Relaxed structures from a DFT study of a free-standing (011) film of 8 cation layers cut from monoclinic (P21/c) HfO2; with 3 × (O added as a peroxide) on each face per 37 Å² cell

They can include metastable forms, forms that only their symmetry keeps from distorting, and reference structures, such as a clean host or a free molecule. Many lattices were held, and may come from another functional. Learned potentials proposed many of the starting structures, and made any amorphous part.

A film (16 Hf and 38 O atoms), relaxed in r2SCAN+rVV10:
54
Lattice="5.0868 0 0 0.8486 7.3276 0 0 0 29.1" pbc="T T F"
O 1.691 2.624 6.986
O 1.35 5.551 7.004
O 3.663 7.051 7.077
O 3.768 0.412 7.976
O 0.567 2.696 7.96
Hf 1.793 0.909 8.345
Hf 2.154 4.23 8.325
O 1.569 6.278 8.285
O 3.992 4.74 8.945
O 2.794 2.458 9.357
Hf 5.012 6.415 9.659
O 0.162 0.991 9.949
Hf 4.599 2.999 10.031
O 1.095 4.523 10.104
O 3.231 7.175 10.173
O 3.544 3.762 11.587
O 5.672 6.436 11.688
Hf 1.321 0.607 11.765
O 0.691 2.641 11.858
Hf 1.74 4.578 12.131
O 3.093 1.184 12.623
O 2.858 6.17 12.768
Hf 4.213 2.753 13.348
O 5.268 4.69 13.613
Hf 4.634 6.728 13.612
O 0.263 0.89 13.724
O 2.443 3.612 13.908
O 2.668 0.081 15.191
O 4.849 2.803 15.376
Hf 1.326 4.292 15.487
O 5.778 6.331 15.486
Hf 0.899 0.939 15.751
O 3.102 4.851 16.332
O 2.019 2.509 16.476
Hf 4.22 6.442 16.968
O 4.421 1.052 17.24
Hf 3.791 3.085 17.335
O 5.374 4.584 17.411
O 2.416 7.258 17.512
O 2.728 3.843 18.927
O 4.865 6.498 18.995
Hf 0.512 0.694 19.068
O 4.949 2.701 19.15
Hf 0.948 4.605 19.44
O 2.317 1.235 19.742
O 1.968 6.281 20.153
Hf 3.318 2.783 20.754
O 4.39 4.742 20.813
Hf 3.806 6.79 20.775
O 4.542 0.997 21.141
O 1.342 3.28 21.123
O 2.296 3.971 22.021
O 3.416 1.068 22.114
O 4.61 5.469 22.093

A film (16 Hf and 38 O atoms), relaxed in r2SCAN+rVV10:
54
Lattice="5.0868 0 0 0.8486 7.3276 0 0 0 29.2" pbc="T T F"
O 1.663 2.635 6.987
O 1.318 5.561 7.011
O 3.635 7.063 7.074
O 3.741 0.42 7.974
O 0.538 2.705 7.962
Hf 1.766 0.92 8.344
Hf 2.125 4.238 8.328
O 1.545 6.288 8.29
O 3.962 4.749 8.951
O 2.767 2.466 9.358
Hf 4.984 6.423 9.657
O 0.134 1.003 9.949
Hf 4.57 3.008 10.037
O 1.066 4.528 10.107
O 3.206 7.189 10.17
O 3.511 3.767 11.594
O 5.646 6.443 11.683
Hf 1.294 0.617 11.76
O 0.661 2.651 11.867
Hf 1.709 4.588 12.137
O 3.059 1.196 12.633
O 2.833 6.18 12.756
Hf 4.181 2.764 13.355
O 5.241 4.699 13.62
Hf 4.606 6.728 13.609
O 0.235 0.887 13.714
O 2.42 3.641 13.925
O 2.666 0.062 15.188
O 4.82 2.812 15.378
Hf 1.298 4.292 15.513
O 5.768 6.322 15.506
Hf 0.89 0.943 15.717
O 3.062 4.859 16.391
O 1.998 2.506 16.451
Hf 4.247 6.436 16.996
O 4.438 1.049 17.225
Hf 3.737 3.078 17.359
O 2.455 7.304 17.45
O 5.31 4.572 17.483
O 2.578 3.707 18.941
Hf 0.593 0.702 19
O 4.975 6.547 19.07
O 4.856 2.639 19.185
Hf 0.794 4.498 19.621
O 2.448 1.197 19.664
O 2.26 6.128 19.713
Hf 3.241 2.854 20.74
Hf 3.887 6.875 20.841
O 1.743 6.847 20.918
O 4.33 4.843 20.951
O 1.175 3.047 21.16
O 4.334 1.125 21.508
O 1.92 4.244 21.562
O 3.022 1.196 22.213
